Relaxed structures from a DFT study of these cases:
- MoO2Cl2 adsorbed on a full inhibitor layer of ethanol (bound by EtOH + OH* → C2H5O* + H2O; 4.1 per nm²) on amorphous TiO2 with 4.1 OH per nm²
- the reaction [C2H5O]* + MoO2Cl2 → Cl* + [C2H5O]MoO2Cl at a full inhibitor layer of ethanol (bound by EtOH + OH* → C2H5O* + H2O; 4.1 per nm²) on amorphous TiO2 with 4.1 OH per nm²
- MoO2Cl2 adsorbed on a full inhibitor layer of ethanol (bound by EtOH + OH* → C2H5O* + H2O; 4.1 per nm²), less one molecule per cell, on amorphous TiO2 with 4.1 OH per nm²
- the reaction O-H* + MoO2Cl2 → O-MoO2Cl* + HCl at a full inhibitor layer of ethanol (bound by EtOH + OH* → C2H5O* + H2O; 4.1 per nm²), less one molecule per cell, on amorphous TiO2 with 4.1 OH per nm²
- the reaction [C2H5O]* + MoO2Cl2 → Cl* + [C2H5O]MoO2Cl at a full inhibitor layer of ethanol (bound by EtOH + OH* → C2H5O* + H2O; 4.1 per nm²), less one molecule per cell, on amorphous TiO2 with 4.1 OH per nm²

They can include metastable forms and reference structures, such as a clean host or a free molecule. Learned potentials proposed many of the starting structures, and made any amorphous part.

A slab (C12Cl2H30MoO77Ti36), relaxed in r2SCAN+rVV10 with the first 47 atoms held:
158
Lattice="13 0 0 -6.5 11.2583 0 0 0 27.5" pbc="T T F"
O 7.145 3.862 6
O -3.152 5.491 6.403
O 4.19 3.112 6.476
O 3.922 0.177 6.751
Ti 8.773 4.061 6.781
O -2.293 8.465 6.923
O 9.6 2.466 7.042
Ti 5.65 3.967 7.069
Ti -2.344 6.75 7.476
Ti 3.905 1.723 7.724
O 5.365 5.664 7.66
Ti -2.189 10.043 7.885
O -0.652 6.258 7.987
Ti 9.406 1.253 8.396
O 8.118 4.448 8.43
O 4.618 8.38 8.356
O 4.009 11.092 8.418
O 5.609 2.754 8.466
O 7.615 0.843 8.588
O 2.293 1.978 8.579
O -0.467 9.516 8.633
O -3.709 9.711 8.83
Ti 5.281 6.845 9.042
O 4.681 0.531 9.054
O -3.212 6.684 9.059
O 7.301 7.459 9.077
O 1.489 4.777 9.332
O 6.505 10.214 9.357
Ti 4.756 9.804 9.48
Ti 6.247 1.338 9.596
Ti 8.244 5.801 9.605
Ti 0.101 5.889 9.558
Ti -5.105 9.102 9.731
O 9.809 2.031 9.945
O 3.756 6.204 9.909
Ti 1.299 1.832 10.098
Ti 0.307 9.35 10.187
O 2.165 9.78 10.227
O -0.526 1.768 10.281
O 6.402 5.481 10.282
O 0.693 7.411 10.531
Ti 2.87 4.807 10.566
O -1.097 5.112 10.661
O 4.293 3.589 10.766
O 5.373 8.192 10.752
O -0.17 11.157 10.923
O 1.778 0.325 10.963
O 6.8 2.592 11.077
Ti 10.991 1.404 11.188
O 8.907 5.034 11.153
O 1.8 3.077 11.335
O -1.361 8.972 11.319
O 4.391 10.724 11.255
Ti 5.802 4.265 11.446
O -4.41 8.727 11.432
Ti -2.444 4.92 11.821
Ti 2.676 10.087 11.941
O 10.703 3.039 12.148
O 1.99 5.456 12.126
O 8.805 0.696 12.198
Ti -2.85 8.592 12.289
O 4.696 5.635 12.364
Ti 1.486 7.277 12.377
Ti 5.057 7.563 12.382
O 3.145 8.184 12.419
O 0.946 9.399 12.421
O -2.447 6.757 12.508
Ti 2.22 0.157 12.73
Ti 7.49 1.829 12.664
Ti -0.704 10.446 12.667
O -2.677 10.55 12.774
O 6.822 7.02 12.973
O 11.953 1.193 13.074
Ti 1.896 3.499 13.2
O 6.189 0.832 13.366
O 6.305 3.954 13.355
O 5.54 9.068 13.421
O 2.308 1.731 13.547
O -5.485 10.397 13.632
O -2.196 4.739 13.782
O 0.59 7.078 13.849
Ti -1.436 2.972 13.869
O 0.287 3.571 13.983
Ti 7.352 8.385 13.965
Ti 5.526 10.864 13.992
O 8.382 2.648 14.114
O -3.704 8.184 14.069
Ti 4.777 5.056 14.188
O -0.999 9.289 14.156
O 3.584 10.605 14.192
O 3.246 4.137 14.278
Ti -2.91 6.425 14.346
O 4.445 6.836 14.62
O 8.576 5.642 14.933
Ti 7.468 4.215 15.007
Ti -0.104 8.255 15.279
O 10.788 2.413 15.391
H 5.079 0.363 15.54
O 12.569 0 15.636
O 7.863 0.378 15.584
O -1.526 6.678 15.571
O 6.76 8.05 15.636
O 5.934 4.884 15.675
O 1.558 8.928 15.672
Ti 9.049 1.917 15.789
H 0.682 5.165 15.833
Ti 2.874 10.133 15.784
H 5.654 1.999 15.887
H 1.476 1.879 16.018
H -5.001 10.659 15.97
Ti 5.085 7.517 16.205
C 5.571 0.985 16.285
O 8.179 3.278 16.506
H -1.734 4.841 16.494
O 4.212 9.043 16.496
H -2.632 9.806 16.534
C -5.806 11.189 16.492
C 6.913 0.419 16.686
C -1.211 5.787 16.666
C 0.283 5.574 16.76
C 1.149 1.319 16.895
O -0.887 8.787 16.871
O 9.737 0.418 17.029
H 0.813 6.502 17.008
H -2.833 8.137 17.055
H 0.296 10.657 17.058
H 4.942 1.042 17.177
O 3.818 6.222 17.231
C -2.225 9.041 17.212
H 0.345 1.873 17.383
H -6.087 10.583 17.362
H 7.337 1.017 17.503
H 1.989 1.245 17.589
H 0.502 4.879 17.573
H -1.603 6.245 17.58
H 11.67 0.435 17.728
H 8.305 5.742 17.688
H 7.611 8.14 17.799
O 5.935 7.018 18.006
C 10.659 0.536 18.115
H 10.712 2.695 18.141
C 7.219 7.412 18.512
O 5.363 4.272 18.578
C 8.152 6.234 18.65
C -2.339 9.489 18.656
C 10.48 1.866 18.815
Mo 4.536 5.712 18.759
H -1.761 10.399 18.828
H 3.97 10.963 18.801
H -3.382 9.692 18.911
H 9.117 6.587 19.021
H 9.458 1.988 19.178
H -1.962 8.717 19.33
H 7.767 5.498 19.357
H 7.056 7.907 19.473
H 11.158 1.932 19.669
Cl 2.57 5.015 19.722
Cl 5.138 6.709 20.767

A slab (C12Cl2H30MoO77Ti36), relaxed in r2SCAN+rVV10 with the first 47 atoms held:
158
Lattice="13 0 0 -6.5 11.2583 0 0 0 27.5" pbc="T T F"
O 7.145 3.862 6
O -3.152 5.491 6.403
O 4.19 3.112 6.476
O 3.922 0.177 6.751
Ti 8.773 4.061 6.781
O -2.293 8.465 6.923
O 9.6 2.466 7.042
Ti 5.65 3.967 7.069
Ti -2.344 6.75 7.476
Ti 3.905 1.723 7.724
O 5.365 5.664 7.66
Ti -2.189 10.043 7.885
O -0.652 6.258 7.987
Ti 9.406 1.253 8.396
O 8.118 4.448 8.43
O 4.618 8.38 8.356
O 4.009 11.092 8.418
O 5.609 2.754 8.466
O 7.615 0.843 8.588
O 2.293 1.978 8.579
O -0.467 9.516 8.633
O -3.709 9.711 8.83
Ti 5.281 6.845 9.042
O 4.681 0.531 9.054
O -3.212 6.684 9.059
O 7.301 7.459 9.077
O 1.489 4.777 9.332
O 6.505 10.214 9.357
Ti 4.756 9.804 9.48
Ti 6.247 1.338 9.596
Ti 8.244 5.801 9.605
Ti 0.101 5.889 9.558
Ti -5.105 9.102 9.731
O 9.809 2.031 9.945
O 3.756 6.204 9.909
Ti 1.299 1.832 10.098
Ti 0.307 9.35 10.187
O 2.165 9.78 10.227
O -0.526 1.768 10.281
O 6.402 5.481 10.282
O 0.693 7.411 10.531
Ti 2.87 4.807 10.566
O -1.097 5.112 10.661
O 4.293 3.589 10.766
O 5.373 8.192 10.752
O -0.17 11.157 10.923
O 1.778 0.325 10.963
O 6.803 2.594 11.073
Ti 10.991 1.406 11.19
O 8.908 5.033 11.152
O 1.799 3.082 11.329
O -1.361 8.972 11.327
O 4.391 10.726 11.254
Ti 5.803 4.263 11.443
O -4.418 8.735 11.434
Ti -2.443 4.922 11.821
Ti 2.676 10.088 11.943
O 1.993 5.455 12.128
O 8.803 0.696 12.198
O 10.701 3.042 12.152
Ti -2.858 8.593 12.287
O 4.699 5.638 12.358
Ti 1.485 7.278 12.377
Ti 5.059 7.566 12.384
O 3.147 8.184 12.418
O 0.946 9.396 12.42
O -2.455 6.76 12.504
Ti 2.218 0.147 12.732
Ti 7.489 1.83 12.661
Ti -0.703 10.445 12.672
O -2.676 10.543 12.781
O 6.823 7.018 12.983
O 11.957 1.198 13.075
Ti 1.899 3.501 13.193
O 6.186 0.836 13.361
O 6.302 3.949 13.352
O 5.549 9.067 13.429
O 2.318 1.729 13.524
O -5.479 10.397 13.66
O -2.181 4.75 13.783
O 0.578 7.07 13.84
Ti -1.432 2.977 13.87
O 0.293 3.566 13.98
Ti 7.344 8.377 13.988
Ti 5.534 10.869 13.995
O 8.383 2.658 14.106
O -3.709 8.187 14.068
Ti 4.775 5.052 14.176
O -0.978 9.316 14.186
O 3.594 10.601 14.175
O 3.25 4.129 14.275
Ti -2.914 6.43 14.344
O 4.432 6.834 14.608
O 8.572 5.639 14.928
Ti 7.463 4.216 15.007
Ti -0.078 8.257 15.279
O 10.788 2.43 15.394
H 5.096 0.467 15.524
O 12.543 0.015 15.645
O 7.878 0.376 15.578
O -1.559 6.719 15.584
O 1.599 8.921 15.627
O 5.926 4.895 15.667
O 6.747 8.016 15.658
Ti 9.05 1.922 15.775
H 0.575 5.115 15.808
Ti 2.901 10.131 15.776
H 1.691 1.665 15.879
H 5.726 2.071 15.925
H -5.132 10.479 16.132
Ti 5.064 7.487 16.201
C 5.606 1.048 16.29
O 8.177 3.28 16.504
H -1.838 4.9 16.528
O 4.228 9.039 16.501
C -5.873 11.173 16.547
H -2.476 9.895 16.585
C 6.927 0.423 16.678
C 0.215 5.538 16.745
C -1.268 5.822 16.682
C 1.257 1.269 16.797
O -0.787 8.777 16.904
O 9.775 0.436 16.999
H 0.793 6.439 16.984
H 0.278 10.655 17.02
H 4.975 1.106 17.18
H 0.524 1.985 17.171
O 3.613 6.302 17.203
H -2.76 8.271 17.203
C -2.09 9.14 17.286
H 7.756 6.304 17.387
H 7.371 0.982 17.513
H 2.053 1.172 17.54
H 0.417 4.83 17.55
H 6.745 10.728 17.472
H 11.539 1.26 17.642
H -1.619 6.307 17.597
O 5.841 6.762 17.933
C 10.741 0.626 18.034
H 7.766 8.676 18.079
C 7.226 6.611 18.293
H 4.666 10.907 18.28
O 4.949 4.101 18.352
Mo 4.296 5.607 18.664
C -2.095 9.673 18.706
C 7.781 7.9 18.845
H -1.42 10.525 18.799
H 9.65 2.23 18.984
H 7.297 5.803 19.024
H -3.098 10 18.99
C 10.083 1.259 19.241
H -4.185 7.746 19.159
H -1.767 8.905 19.408
H 9.289 0.621 19.632
Cl 2.313 5.076 19.694
H 7.205 8.231 19.709
H 10.819 1.415 20.031
Cl 5.1 6.41 20.694

A slab (C12Cl2H30MoO77Ti36), relaxed in r2SCAN+rVV10 with the first 47 atoms held:
158
Lattice="13 0 0 -6.5 11.2583 0 0 0 27.5" pbc="T T F"
O 7.145 3.862 6
O -3.152 5.491 6.403
O 4.19 3.112 6.476
O 3.922 0.177 6.751
Ti 8.773 4.061 6.781
O -2.293 8.465 6.923
O 9.6 2.466 7.042
Ti 5.65 3.967 7.069
Ti -2.344 6.75 7.476
Ti 3.905 1.723 7.724
O 5.365 5.664 7.66
Ti -2.189 10.043 7.885
O -0.652 6.258 7.987
Ti 9.406 1.253 8.396
O 8.118 4.448 8.43
O 4.618 8.38 8.356
O 4.009 11.092 8.418
O 5.609 2.754 8.466
O 7.615 0.843 8.588
O 2.293 1.978 8.579
O -0.467 9.516 8.633
O -3.709 9.711 8.83
Ti 5.281 6.845 9.042
O 4.681 0.531 9.054
O -3.212 6.684 9.059
O 7.301 7.459 9.077
O 1.489 4.777 9.332
O 6.505 10.214 9.357
Ti 4.756 9.804 9.48
Ti 6.247 1.338 9.596
Ti 8.244 5.801 9.605
Ti 0.101 5.889 9.558
Ti -5.105 9.102 9.731
O 9.809 2.031 9.945
O 3.756 6.204 9.909
Ti 1.299 1.832 10.098
Ti 0.307 9.35 10.187
O 2.165 9.78 10.227
O -0.526 1.768 10.281
O 6.402 5.481 10.282
O 0.693 7.411 10.531
Ti 2.87 4.807 10.566
O -1.097 5.112 10.661
O 4.293 3.589 10.766
O 5.373 8.192 10.752
O -0.17 11.157 10.923
O 1.778 0.325 10.963
O 6.799 2.592 11.076
Ti 10.991 1.405 11.189
O 8.908 5.032 11.152
O 1.798 3.081 11.331
O -1.363 8.972 11.316
O 4.39 10.725 11.253
Ti 5.801 4.265 11.446
O -4.413 8.735 11.437
Ti -2.444 4.92 11.82
Ti 2.677 10.086 11.942
O 10.706 3.039 12.15
O 1.991 5.455 12.128
O 8.804 0.696 12.195
Ti -2.849 8.594 12.29
O 4.697 5.635 12.363
Ti 1.486 7.278 12.378
Ti 5.058 7.564 12.382
O 3.146 8.183 12.419
O 0.946 9.399 12.42
O -2.451 6.757 12.506
Ti 2.218 0.154 12.731
Ti 7.488 1.826 12.661
Ti -0.705 10.446 12.666
O -2.677 10.553 12.77
O 6.823 7.021 12.971
O 11.952 1.192 13.08
Ti 1.898 3.504 13.197
O 6.192 0.828 13.37
O 6.304 3.952 13.355
O 5.546 9.073 13.416
O 2.319 1.735 13.53
O -5.48 10.404 13.657
O -2.19 4.742 13.781
O 0.588 7.077 13.847
Ti -1.432 2.974 13.871
O 0.291 3.568 13.986
Ti 7.353 8.387 13.964
Ti 5.527 10.864 14
O 8.382 2.649 14.106
O -3.704 8.184 14.069
O -1.008 9.28 14.145
Ti 4.777 5.056 14.186
O 3.58 10.596 14.18
O 3.248 4.137 14.278
Ti -2.909 6.425 14.346
O 4.446 6.837 14.614
O 8.577 5.639 14.928
Ti 7.467 4.214 15.007
Ti -0.108 8.257 15.275
O 10.789 2.424 15.395
H 5.09 0.368 15.564
O 7.866 0.372 15.594
O -1.528 6.681 15.573
O 6.758 8.043 15.633
O 5.936 4.888 15.675
O 1.555 8.929 15.664
O 6.04 11.257 15.653
Ti 9.05 1.917 15.773
H 0.683 5.172 15.837
Ti 2.876 10.131 15.776
H 1.683 1.644 15.903
H 5.674 2.001 15.908
H -5.134 10.453 16.119
Ti 5.084 7.51 16.203
C 5.586 0.988 16.308
O 8.182 3.274 16.502
H -1.73 4.848 16.506
O 4.206 9.035 16.492
H -2.639 9.822 16.531
C -5.871 11.14 16.549
C 6.926 0.416 16.704
C -1.209 5.797 16.672
C 1.262 1.23 16.819
C 0.286 5.589 16.761
O -0.895 8.8 16.862
O 9.772 0.427 16.997
H 0.815 6.52 16.998
H -2.841 8.15 17.039
H 0.307 10.653 17.075
H 4.958 1.05 17.2
H 0.536 1.94 17.219
O 3.82 6.208 17.225
C -2.233 9.053 17.204
H 7.36 1.011 17.518
H 2.068 1.117 17.549
H 6.751 10.678 17.469
H 0.511 4.903 17.58
H 8.318 5.803 17.635
H -1.599 6.259 17.583
H 11.527 1.256 17.658
H 7.585 8.181 17.824
C 10.733 0.609 18.038
O 5.927 7.025 18.007
H 4.666 10.891 18.271
C 7.208 7.426 18.516
O 5.393 4.282 18.586
C 8.159 6.258 18.613
C -2.346 9.49 18.652
Mo 4.536 5.706 18.756
H -1.772 10.401 18.829
H -3.39 9.686 18.909
H 9.618 2.186 19.006
H 9.118 6.611 18.999
C 10.063 1.217 19.25
H 7.782 5.491 19.293
H -1.964 8.714 19.319
H 7.043 7.889 19.493
H 9.275 0.564 19.629
Cl 2.579 4.962 19.702
H 10.794 1.372 20.047
Cl 5.095 6.733 20.76

A slab (C12H30O75Ti36), relaxed in r2SCAN+rVV10 with the first 47 atoms held:
153
Lattice="13 0 0 -6.5 11.2583 0 0 0 27.5" pbc="T T F"
O 7.145 3.862 6
O -3.152 5.491 6.403
O 4.19 3.112 6.476
O 3.922 0.177 6.751
Ti 8.773 4.061 6.781
O -2.293 8.465 6.923
O 9.6 2.466 7.042
Ti 5.65 3.967 7.069
Ti -2.344 6.75 7.476
Ti 3.905 1.723 7.724
O 5.365 5.664 7.66
Ti -2.189 10.043 7.885
O -0.652 6.258 7.987
Ti 9.406 1.253 8.396
O 8.118 4.448 8.43
O 4.618 8.38 8.356
O 4.009 11.092 8.418
O 5.609 2.754 8.466
O 7.615 0.843 8.588
O 2.293 1.978 8.579
O -0.467 9.516 8.633
O -3.709 9.711 8.83
Ti 5.281 6.845 9.042
O 4.681 0.531 9.054
O -3.212 6.684 9.059
O 7.301 7.459 9.077
O 1.489 4.777 9.332
O 6.505 10.214 9.357
Ti 4.756 9.804 9.48
Ti 6.247 1.338 9.596
Ti 8.244 5.801 9.605
Ti 0.101 5.889 9.558
Ti -5.105 9.102 9.731
O 9.809 2.031 9.945
O 3.756 6.204 9.909
Ti 1.299 1.832 10.098
Ti 0.307 9.35 10.187
O 2.165 9.78 10.227
O -0.526 1.768 10.281
O 6.402 5.481 10.282
O 0.693 7.411 10.531
Ti 2.87 4.807 10.566
O -1.097 5.112 10.661
O 4.293 3.589 10.766
O 5.373 8.192 10.752
O -0.17 11.157 10.923
O 1.778 0.325 10.963
O 6.797 2.591 11.055
O 8.904 5.026 11.149
Ti 10.99 1.4 11.188
O 1.805 3.075 11.332
O -1.361 8.973 11.313
O 4.4 10.71 11.274
Ti 5.807 4.263 11.445
O -4.392 8.728 11.422
Ti -2.449 4.918 11.818
Ti 2.664 10.101 11.946
O 10.708 3.039 12.134
O 2.002 5.454 12.13
O 8.789 0.705 12.167
Ti -2.84 8.59 12.293
O 4.724 5.634 12.416
Ti 1.484 7.272 12.381
Ti 5.054 7.552 12.378
O 3.145 8.173 12.437
O 0.943 9.402 12.426
O -2.459 6.75 12.511
Ti 2.195 0.134 12.721
Ti 7.477 1.846 12.657
Ti -0.709 10.454 12.659
O -2.685 10.561 12.769
O 6.826 7.045 12.977
O 11.936 1.188 13.067
Ti 1.883 3.482 13.192
O 6.38 3.919 13.303
O 6.19 0.837 13.365
O 2.234 1.7 13.55
O 5.459 8.992 13.561
O -5.55 10.357 13.561
O -2.247 4.72 13.785
O 0.574 7.065 13.842
Ti -1.44 2.966 13.862
O 0.271 3.596 13.967
Ti 7.357 8.395 13.987
Ti 5.473 10.844 13.98
O 8.421 2.602 14.114
O -3.709 8.191 14.067
O -1.032 9.267 14.121
Ti 4.789 4.984 14.237
O 3.534 10.641 14.178
O 3.256 4.065 14.261
Ti -2.95 6.411 14.344
O 4.418 6.674 14.825
O 8.521 5.662 14.927
Ti 7.509 4.151 14.984
Ti -0.144 8.244 15.263
O 10.833 2.397 15.4
O 12.567 -0.001 15.598
H 5.079 0.315 15.559
O 7.837 0.386 15.619
O -1.555 6.656 15.562
O 5.927 4.582 15.68
O 6.865 8.116 15.711
O 1.508 8.909 15.67
Ti 9.094 1.891 15.792
Ti 2.815 10.14 15.776
H 5.613 1.964 15.916
H 0.587 5.084 15.901
H -4.953 10.812 15.851
H 1.304 2.024 15.995
Ti 5.16 7.667 16.192
C 5.546 0.949 16.311
C -5.782 11.255 16.417
O 8.267 3.263 16.51
H -1.844 4.851 16.521
O 4.157 9.148 16.502
H -2.681 9.825 16.477
C 6.896 0.41 16.724
C -1.296 5.786 16.683
C 0.188 5.528 16.813
O -0.953 8.788 16.844
C 1.071 1.401 16.859
H -2.912 8.145 16.937
O 9.725 0.417 17.044
H 0.737 6.448 17.041
C -2.303 9.038 17.144
H 0.294 10.648 17.1
H 4.901 0.983 17.194
H -5.978 10.595 17.271
H 0.248 1.86 17.409
H 7.311 1.021 17.535
H 1.952 1.37 17.506
H 0.368 4.842 17.643
H -1.694 6.277 17.577
H 11.658 0.264 17.723
O 5.251 6.795 17.74
H 7.917 6.788 17.912
H 7.369 5.109 18.036
C 10.667 0.48 18.114
H 10.912 2.625 18.079
C 7.411 6.066 18.557
C -2.472 9.439 18.596
C 10.623 1.838 18.78
H -3.526 9.638 18.809
H -1.896 10.338 18.822
H 3.906 10.949 18.826
C 6.015 6.55 18.898
H 9.622 2.06 19.156
H -2.132 8.641 19.259
H 5.482 5.803 19.496
H 7.996 5.941 19.471
H 6.059 7.475 19.488
H 11.319 1.864 19.621

A slab (C12H30O75Ti36), relaxed in r2SCAN+rVV10 with the first 47 atoms held:
153
Lattice="13 0 0 -6.5 11.2583 0 0 0 27.5" pbc="T T F"
O 7.145 3.862 6
O -3.152 5.491 6.403
O 4.19 3.112 6.476
O 3.922 0.177 6.751
Ti 8.773 4.061 6.781
O -2.293 8.465 6.923
O 9.6 2.466 7.042
Ti 5.65 3.967 7.069
Ti -2.344 6.75 7.476
Ti 3.905 1.723 7.724
O 5.365 5.664 7.66
Ti -2.189 10.043 7.885
O -0.652 6.258 7.987
Ti 9.406 1.253 8.396
O 8.118 4.448 8.43
O 4.618 8.38 8.356
O 4.009 11.092 8.418
O 5.609 2.754 8.466
O 7.615 0.843 8.588
O 2.293 1.978 8.579
O -0.467 9.516 8.633
O -3.709 9.711 8.83
Ti 5.281 6.845 9.042
O 4.681 0.531 9.054
O -3.212 6.684 9.059
O 7.301 7.459 9.077
O 1.489 4.777 9.332
O 6.505 10.214 9.357
Ti 4.756 9.804 9.48
Ti 6.247 1.338 9.596
Ti 8.244 5.801 9.605
Ti 0.101 5.889 9.558
Ti -5.105 9.102 9.731
O 9.809 2.031 9.945
O 3.756 6.204 9.909
Ti 1.299 1.832 10.098
Ti 0.307 9.35 10.187
O 2.165 9.78 10.227
O -0.526 1.768 10.281
O 6.402 5.481 10.282
O 0.693 7.411 10.531
Ti 2.87 4.807 10.566
O -1.097 5.112 10.661
O 4.293 3.589 10.766
O 5.373 8.192 10.752
O -0.17 11.157 10.923
O 1.778 0.325 10.963
O 6.796 2.592 11.056
O 8.906 5.027 11.149
Ti 10.99 1.401 11.189
O 1.801 3.08 11.329
O -1.365 8.975 11.311
O 4.398 10.713 11.268
Ti 5.806 4.264 11.442
O -4.398 8.733 11.426
Ti -2.447 4.918 11.82
Ti 2.668 10.096 11.946
O 10.71 3.038 12.141
O 1.999 5.452 12.132
O 8.792 0.703 12.169
Ti -2.844 8.591 12.294
O 4.712 5.638 12.4
Ti 1.485 7.274 12.379
Ti 5.059 7.56 12.38
O 3.147 8.176 12.434
O 0.944 9.4 12.424
O -2.457 6.753 12.509
Ti 2.194 0.13 12.726
Ti 7.478 1.837 12.651
Ti -0.712 10.451 12.659
O -2.686 10.56 12.767
O 6.817 7.035 12.986
O 11.943 1.188 13.075
Ti 1.887 3.487 13.189
O 6.353 3.927 13.31
O 6.191 0.832 13.366
O 2.26 1.708 13.531
O 5.477 9.008 13.547
O -5.531 10.363 13.61
O -2.219 4.73 13.783
O 0.574 7.065 13.84
Ti -1.433 2.969 13.866
O 0.282 3.587 13.977
Ti 7.351 8.382 14.009
Ti 5.488 10.851 13.998
O 8.409 2.62 14.102
O -3.708 8.185 14.07
O -1.034 9.267 14.12
Ti 4.781 4.998 14.214
O 3.541 10.638 14.168
O 3.259 4.071 14.268
Ti -2.937 6.416 14.344
O 4.388 6.708 14.782
O 8.536 5.65 14.915
Ti 7.495 4.168 14.981
Ti -0.135 8.252 15.26
O 10.818 2.416 15.401
O 12.544 0.008 15.628
H 5.079 0.369 15.559
O 7.837 0.389 15.619
O -1.55 6.668 15.57
O 1.519 8.92 15.648
O 5.918 4.646 15.672
O 6.844 8.061 15.71
Ti 9.077 1.904 15.774
Ti 2.829 10.146 15.769
H 1.646 1.714 15.892
H 5.645 2.004 15.924
H 0.627 5.129 15.879
H -5.101 10.515 16.063
Ti 5.117 7.625 16.188
C 5.557 0.988 16.315
O 8.237 3.267 16.503
H -1.792 4.85 16.521
O 4.153 9.134 16.497
H -2.657 9.824 16.462
C -5.857 11.169 16.512
C 6.898 0.422 16.725
C -1.263 5.795 16.682
C 1.237 1.274 16.802
C 0.228 5.564 16.795
O -0.924 8.8 16.845
O 9.756 0.44 17.008
H 0.763 6.495 17.019
H -2.881 8.172 17.023
H 0.278 10.658 17.091
H 4.912 1.032 17.196
H 0.489 1.955 17.212
C -2.265 9.073 17.164
H 6.791 10.676 17.425
H 7.324 1.018 17.542
H 2.046 1.169 17.529
H 11.524 1.26 17.643
H 0.43 4.883 17.624
H -1.659 6.272 17.583
H 4.294 4.79 17.709
O 5.065 6.686 17.695
C 10.743 0.598 18.025
H 6.719 4.621 18.219
H 4.684 10.876 18.218
C 4.763 5.502 18.397
C -2.391 9.558 18.595
H -3.436 9.778 18.829
H -1.802 10.463 18.751
C 6.014 4.899 19.002
H 9.653 2.145 19.068
H 4.036 5.754 19.178
C 10.105 1.171 19.273
H -2.035 8.797 19.291
H 5.754 4.002 19.569
H 9.328 0.505 19.653
H 6.492 5.608 19.679
H 10.857 1.302 20.054

A slab (C12H30O75Ti36), relaxed in r2SCAN+rVV10 with the first 47 atoms held:
153
Lattice="13 0 0 -6.5 11.2583 0 0 0 27.5" pbc="T T F"
O 7.145 3.862 6
O -3.152 5.491 6.403
O 4.19 3.112 6.476
O 3.922 0.177 6.751
Ti 8.773 4.061 6.781
O -2.293 8.465 6.923
O 9.6 2.466 7.042
Ti 5.65 3.967 7.069
Ti -2.344 6.75 7.476
Ti 3.905 1.723 7.724
O 5.365 5.664 7.66
Ti -2.189 10.043 7.885
O -0.652 6.258 7.987
Ti 9.406 1.253 8.396
O 8.118 4.448 8.43
O 4.618 8.38 8.356
O 4.009 11.092 8.418
O 5.609 2.754 8.466
O 7.615 0.843 8.588
O 2.293 1.978 8.579
O -0.467 9.516 8.633
O -3.709 9.711 8.83
Ti 5.281 6.845 9.042
O 4.681 0.531 9.054
O -3.212 6.684 9.059
O 7.301 7.459 9.077
O 1.489 4.777 9.332
O 6.505 10.214 9.357
Ti 4.756 9.804 9.48
Ti 6.247 1.338 9.596
Ti 8.244 5.801 9.605
Ti 0.101 5.889 9.558
Ti -5.105 9.102 9.731
O 9.809 2.031 9.945
O 3.756 6.204 9.909
Ti 1.299 1.832 10.098
Ti 0.307 9.35 10.187
O 2.165 9.78 10.227
O -0.526 1.768 10.281
O 6.402 5.481 10.282
O 0.693 7.411 10.531
Ti 2.87 4.807 10.566
O -1.097 5.112 10.661
O 4.293 3.589 10.766
O 5.373 8.192 10.752
O -0.17 11.157 10.923
O 1.778 0.325 10.963
O 6.797 2.595 11.055
O 8.903 5.026 11.148
Ti 10.991 1.4 11.187
O 1.801 3.08 11.328
O -1.357 8.971 11.33
O 4.399 10.714 11.266
Ti 5.805 4.265 11.444
O -4.418 8.729 11.428
Ti -2.447 4.913 11.815
Ti 2.669 10.095 11.948
O 10.7 3.036 12.143
O 1.998 5.455 12.133
O 8.786 0.697 12.167
Ti -2.858 8.582 12.279
O 4.71 5.637 12.401
Ti 1.479 7.275 12.382
Ti 5.06 7.558 12.379
O 3.144 8.168 12.434
O 0.945 9.39 12.421
O -2.463 6.75 12.495
Ti 7.469 1.831 12.646
Ti 2.21 0.132 12.724
Ti -0.706 10.437 12.679
O -2.681 10.535 12.782
O 6.819 7.026 12.985
O 11.963 1.198 13.057
Ti 1.898 3.488 13.189
O 6.351 3.93 13.312
O 6.176 0.837 13.361
O 2.287 1.71 13.527
O 5.495 9.012 13.526
O -5.517 10.372 13.61
O -2.197 4.737 13.777
O 0.548 7.056 13.84
Ti -1.425 2.971 13.858
O 0.296 3.578 13.976
Ti 7.358 8.382 13.992
Ti 5.507 10.86 13.974
O 8.403 2.615 14.095
O -3.697 8.188 14.055
O 3.569 10.646 14.137
Ti 4.787 5.002 14.217
O -0.975 9.321 14.199
O 3.26 4.082 14.274
Ti -2.935 6.417 14.335
O 4.409 6.715 14.783
O 8.541 5.644 14.907
Ti 7.497 4.162 14.979
Ti -0.083 8.235 15.28
O 10.82 2.423 15.388
O 1.612 8.892 15.525
O 12.535 0.032 15.609
H 5.095 0.225 15.598
O 7.856 0.371 15.597
O -1.581 6.694 15.585
O 5.922 4.64 15.678
O 6.864 8.065 15.696
Ti 2.866 10.141 15.736
Ti 9.083 1.899 15.764
H 1.629 1.737 15.883
H 5.6 1.89 15.926
H 0.506 5.026 15.888
H -5.117 10.537 16.046
Ti 5.142 7.628 16.191
C 5.563 0.877 16.333
O 8.239 3.258 16.499
H -1.933 4.862 16.477
O 4.191 9.143 16.492
H -2.997 9.789 16.546
C -5.871 11.189 16.496
C 6.937 0.378 16.718
C -1.359 5.773 16.674
C 1.222 1.293 16.791
C 0.114 5.455 16.81
O 9.767 0.444 16.994
H -3.387 8.133 17.01
O -0.64 8.678 16.968
H 0.691 6.347 17.074
H 0.376 10.612 17.097
H 4.938 0.905 17.23
H 0.474 1.971 17.205
C -3.001 9.084 17.379
H 6.776 10.692 17.406
H 7.35 1 17.522
H 2.033 1.187 17.516
H 0.256 4.733 17.617
H -1.753 6.238 17.582
H 11.515 1.288 17.655
O 5.103 6.706 17.707
H 4.408 4.787 17.838
C -1.598 8.952 17.947
C 10.74 0.61 18.021
H -3.687 9.449 18.148
H 6.861 4.702 18.179
H 4.697 10.894 18.21
H -1.316 9.892 18.445
C 4.898 5.537 18.467
H -1.565 8.172 18.72
C 6.21 4.999 19
H 9.612 2.128 19.066
C 10.08 1.161 19.267
H 4.22 5.792 19.291
H 9.311 0.477 19.632
H 6.023 4.123 19.627
H 6.717 5.755 19.604
H 10.82 1.298 20.058
